Relaxed structures: Pnma CaTiO3(100) on R3c BiAlO3(11-20)

1 cell of CaTiO3(100) on 1 of BiAlO3(11-20), with [001] along [1-10-1]; the film is strained by +0.7% and −0.6% in the plane and +0.0% along its normal. The learned potential PET-MAD placed the film on the substrate, for up to three pairs of terminations. DFT then relaxed up to 6 Å on each side of the interface, with the rest of the substrate held and the rest of the film rigid, and the same atoms of each slab alone.

The strained slab of Pnma CaTiO3(100) alone (14 Ca, 42 O and 14 Ti atoms), relaxed in r2SCAN+rVV10:
70
Lattice="5.3878 0 0 0.0728 7.5934 0 0 0 32" pbc="T T F"
O 2.031 2.237 6.917
O 2.065 5.825 6.912
O 5.342 4.041 7.556
Ca 2.975 0.236 7.689
O 0.389 0.241 7.803
Ti 0.556 2.225 7.86
Ti 0.591 5.859 7.857
Ca 3.125 4.034 8.003
O 4.053 1.919 8.933
O 4.096 6.15 8.934
O 1.364 2.42 9.482
O 1.4 5.663 9.479
Ca 0.264 0.241 10.302
Ti 3.09 2.136 10.531
O 3.421 4.036 10.482
Ti 3.127 5.947 10.53
O 2.585 0.243 10.601
Ca 0.412 4.047 10.848
O 4.573 1.819 11.684
O 4.616 6.257 11.68
O 1.879 2.433 12.142
O 1.909 5.641 12.139
Ca 3.052 0.247 13.053
O 5.335 4.042 13.176
Ti 0.336 2.14 13.273
Ti 0.373 5.939 13.274
O 0.726 0.241 13.371
Ca 3.008 4.036 13.494
O 4.159 1.844 14.418
O 4.199 6.236 14.418
O 1.47 2.439 14.85
O 1.5 5.642 14.854
Ca 0.278 0.239 15.776
O 3.457 4.038 15.898
Ti 3.031 2.142 15.995
Ti 3.066 5.938 15.997
O 2.604 0.245 16.094
Ca 0.395 4.044 16.217
O 4.591 1.844 17.142
O 4.633 6.234 17.139
O 1.903 2.437 17.575
O 1.934 5.641 17.574
Ca 3.052 0.247 18.497
O 5.335 4.042 18.621
Ti 0.336 2.14 18.718
Ti 0.373 5.939 18.719
O 0.726 0.241 18.816
Ca 3.008 4.036 18.939
O 4.159 1.844 19.862
O 4.199 6.236 19.863
O 1.467 2.457 20.299
O 1.494 5.625 20.304
Ca 0.235 0.235 21.156
O 3.44 4.04 21.377
O 2.622 0.248 21.523
Ti 2.948 2.141 21.468
Ti 2.985 5.927 21.471
Ca 0.375 4.039 21.669
O 4.68 1.886 22.514
O 4.715 6.191 22.515
O 1.981 2.356 23.051
O 2.012 5.737 23.05
Ca 2.889 0.25 24.008
Ti 0.083 2.069 24.145
Ti 0.119 6.008 24.146
O 0.329 4.044 24.245
Ca 2.989 4.047 24.325
O 0.665 0.243 24.448
O 3.987 2.066 25.076
O 4.022 6.031 25.078

The interface (14 Al, 14 Bi, 14 Ca, 84 O and 14 Ti atoms), relaxed in r2SCAN+rVV10:
140
Lattice="5.3878 0 0 0.0728 7.5934 0 0 0 50.4" pbc="T T F"
O 2.088 2.393 6.569
O 1.519 5.845 6.75
O 3.318 0.109 7.425
Bi 0.89 3.89 7.359
Bi 0.171 0.002 7.808
Al 3.016 1.836 7.955
Al 2.897 6.042 8.005
O 2.832 4.226 8.271
O 4.528 1.928 8.949
O 4.516 6.167 9.072
O 1.822 1.906 9.323
O 1.698 6.447 9.278
O 0.555 4.067 10.267
Al 0.255 2.152 10.439
Al 0.34 5.932 10.523
Bi 2.764 3.925 10.571
Bi 2.682 0.223 10.708
O 0.401 0.295 10.874
O 4.4 2.397 11.815
O 1.914 5.855 11.762
O 1.726 2.326 11.914
O 4.619 5.865 12.041
O 3.153 0.262 13.016
Bi 0.063 0.044 13.23
Al 3.023 2.116 13.23
Bi 0.099 3.841 13.23
Al 3.06 5.913 13.23
O 3.189 4.058 13.444
O 4.582 2.068 14.418
O 1.712 6.168 14.503
O 4.406 6.168 14.632
O 1.888 2.068 14.717
O 0.495 4.058 15.692
Bi 2.757 0.044 15.905
Al 0.329 2.116 15.905
Bi 2.793 3.841 15.905
Al 0.366 5.913 15.905
O 0.459 0.262 16.119
O 1.925 5.865 17.094
O 4.37 2.372 17.179
O 1.676 2.372 17.308
O 4.619 5.865 17.392
O 3.153 0.262 18.367
Bi 0.063 0.044 18.581
Al 3.023 2.116 18.581
Bi 0.099 3.841 18.581
Al 3.06 5.913 18.581
O 3.189 4.058 18.795
O 4.567 2.075 19.807
O 1.707 6.168 19.839
O 1.86 2.074 20.028
O 4.417 6.169 19.993
O 0.509 4.062 21.076
Bi 2.798 3.867 21.237
Bi 2.749 0.076 21.272
Al 0.36 2.113 21.266
Al 0.388 5.929 21.254
O 0.499 0.254 21.496
O 1.99 5.803 22.392
O 1.787 2.399 22.569
O 4.508 2.28 22.671
O 4.687 5.87 22.794
O 3.055 0.248 23.66
Bi 0.145 3.95 23.877
Bi 5.352 0.137 23.964
Al 2.989 2.14 23.958
Al 3.022 5.921 23.959
O 3.314 4.058 24.154
O 1.567 5.886 25.098
O 1.635 2.236 25.217
O 4.269 1.841 25.362
O 4.258 6.306 25.401
Ca 3.013 3.991 26.496
Ti 0.378 2.1 26.633
O 5.356 4.054 26.562
Ti 0.408 5.948 26.643
O 0.678 0.244 26.792
Ca 3.036 0.263 26.786
O 1.885 5.573 27.798
O 1.807 2.519 27.859
O 4.487 1.916 28.151
O 4.571 6.17 28.177
Ca 0.36 4.043 29.134
O 2.572 0.246 29.203
Ti 2.995 2.142 29.362
Ti 3.041 5.937 29.358
Ca 0.241 0.247 29.499
O 3.434 4.044 29.486
O 1.432 2.447 30.507
O 1.458 5.645 30.483
O 4.122 1.827 30.911
O 4.16 6.26 30.912
Ca 2.972 4.04 31.838
O 0.689 0.245 31.961
Ti 0.3 2.147 32.059
Ti 0.336 5.941 32.059
O 5.298 4.046 32.157
Ca 3.016 0.251 32.279
O 1.866 2.443 33.203
O 1.898 5.644 33.203
O 4.554 1.848 33.636
O 4.597 6.238 33.639
Ca 0.358 4.048 34.561
O 2.568 0.249 34.683
Ti 2.994 2.145 34.781
Ti 3.031 5.943 34.782
O 3.42 4.042 34.879
Ca 0.241 0.243 35.002
O 1.433 2.443 35.927
O 1.463 5.646 35.924
O 4.121 1.85 36.36
O 4.163 6.239 36.359
Ca 2.972 4.04 37.283
O 0.689 0.245 37.406
Ti 0.3 2.147 37.503
Ti 0.336 5.941 37.504
O 5.298 4.046 37.602
Ca 3.016 0.251 37.724
O 1.866 2.443 38.648
O 1.898 5.644 38.648
O 4.558 1.83 39.085
O 4.603 6.255 39.089
Ca 0.401 4.052 39.942
O 2.584 0.246 40.162
Ti 3.077 2.146 40.254
O 3.402 4.039 40.308
Ti 3.112 5.953 40.256
Ca 0.261 0.248 40.454
O 1.345 2.401 41.299
O 1.382 5.69 41.301
O 4.043 1.931 41.836
O 4.085 6.143 41.836
Ca 3.136 4.037 42.793
Ti 0.553 2.218 42.93
Ti 0.59 5.873 42.931
O 0.307 0.243 43.03
Ca 3.035 0.24 43.11
O 5.359 4.044 43.233
O 2.037 2.221 43.861
O 2.075 5.849 43.864

The interface (14 Al, 14 Bi, 14 Ca, 84 O and 14 Ti atoms), relaxed in r2SCAN+rVV10:
140
Lattice="5.3878 0 0 0.0728 7.5934 0 0 0 50.4" pbc="T T F"
O 4.513 5.861 6.662
O 1.227 2.212 6.817
O 3.182 0.384 7.534
Bi 5.332 0.047 7.564
Bi 0.197 3.829 7.782
Al 2.711 2.104 7.856
O 3.005 3.985 7.877
Al 3.206 5.832 7.903
O 4.566 2.132 8.897
O 1.723 6.189 8.943
O 4.385 6.183 9.261
O 1.884 2.035 9.443
O 0.515 4.073 10.21
Al 0.294 2.102 10.447
Bi 2.764 0.033 10.457
Bi 2.787 3.825 10.527
Al 0.363 5.932 10.459
O 0.445 0.254 10.706
O 1.926 5.852 11.637
O 4.35 2.374 11.726
O 1.647 2.416 11.924
O 4.619 5.865 11.963
O 3.153 0.262 12.937
Bi 0.063 0.044 13.151
Al 3.023 2.116 13.151
Bi 0.099 3.841 13.151
Al 3.06 5.913 13.151
O 3.189 4.058 13.365
O 4.582 2.068 14.34
O 1.712 6.168 14.425
O 1.888 2.068 14.638
O 4.406 6.168 14.554
O 0.495 4.058 15.613
Bi 2.757 0.044 15.827
Al 0.329 2.116 15.827
Bi 2.793 3.841 15.827
Al 0.366 5.913 15.827
O 0.459 0.262 16.041
O 1.925 5.865 17.016
O 4.37 2.372 17.1
O 1.676 2.372 17.23
O 4.619 5.865 17.314
O 3.153 0.262 18.289
Bi 0.063 0.044 18.503
Al 3.023 2.116 18.503
Bi 0.099 3.841 18.503
Al 3.06 5.913 18.503
O 3.189 4.058 18.717
O 4.571 2.059 19.718
O 1.709 6.171 19.764
O 4.415 6.183 19.913
O 1.865 2.082 19.963
O 0.452 4.066 21.008
Bi 2.773 0.05 21.219
Al 0.335 2.097 21.186
Bi 2.792 3.847 21.173
Al 0.375 5.931 21.172
O 0.532 0.253 21.432
O 1.965 5.793 22.308
O 1.719 2.437 22.5
O 4.43 2.234 22.567
O 4.646 5.982 22.714
O 2.702 0.251 23.667
Bi 0.153 3.877 23.758
Bi 0.296 0.021 23.894
Al 2.957 2.121 23.881
Al 3.042 5.926 23.878
O 3.284 4.063 24.024
O 1.468 5.855 24.944
O 1.508 2.35 25.086
O 4.151 1.895 25.329
O 4.183 6.271 25.351
Ca 2.933 3.983 26.358
Ti 0.261 2.089 26.534
O 0.641 0.248 26.576
O 5.29 4.061 26.558
Ti 0.277 5.931 26.58
Ca 2.976 0.246 26.694
O 1.779 2.482 27.743
O 1.861 5.607 27.674
O 4.471 1.875 28.091
O 4.55 6.219 28.105
Ca 0.301 4.019 29.039
O 2.511 0.242 29.129
Ti 2.923 2.134 29.252
Ti 2.959 5.926 29.259
O 3.38 4.044 29.369
Ca 0.177 0.25 29.452
O 1.382 2.446 30.413
O 1.406 5.634 30.384
O 4.069 1.831 30.825
O 4.107 6.25 30.821
Ca 2.91 4.034 31.746
O 0.628 0.24 31.869
Ti 0.239 2.141 31.966
Ti 0.275 5.935 31.967
O 5.236 4.04 32.065
Ca 2.954 0.245 32.187
O 1.804 2.437 33.111
O 1.836 5.638 33.111
O 4.493 1.843 33.543
O 4.535 6.232 33.547
Ca 0.297 4.042 34.469
O 2.506 0.243 34.591
Ti 2.932 2.139 34.688
Ti 2.969 5.937 34.689
O 3.358 4.036 34.787
Ca 0.18 0.238 34.91
O 1.371 2.438 35.835
O 1.402 5.64 35.832
O 4.06 1.844 36.268
O 4.101 6.233 36.267
Ca 2.91 4.034 37.19
O 0.628 0.24 37.314
Ti 0.239 2.141 37.411
Ti 0.275 5.935 37.412
O 5.236 4.04 37.509
Ca 2.954 0.245 37.632
O 1.804 2.437 38.555
O 1.836 5.638 38.556
O 4.496 1.825 38.993
O 4.541 6.25 38.997
Ca 0.34 4.046 39.849
O 2.523 0.241 40.07
Ti 3.015 2.14 40.161
O 3.341 4.034 40.216
Ti 3.05 5.948 40.163
Ca 0.2 0.242 40.362
O 1.283 2.395 41.207
O 1.32 5.684 41.208
O 3.982 1.925 41.744
O 4.024 6.137 41.743
Ca 3.074 4.031 42.701
Ti 0.492 2.212 42.838
Ti 0.529 5.867 42.839
O 0.246 0.237 42.938
Ca 2.974 0.234 43.018
O 5.298 4.038 43.141
O 1.975 2.215 43.769
O 2.014 5.843 43.772
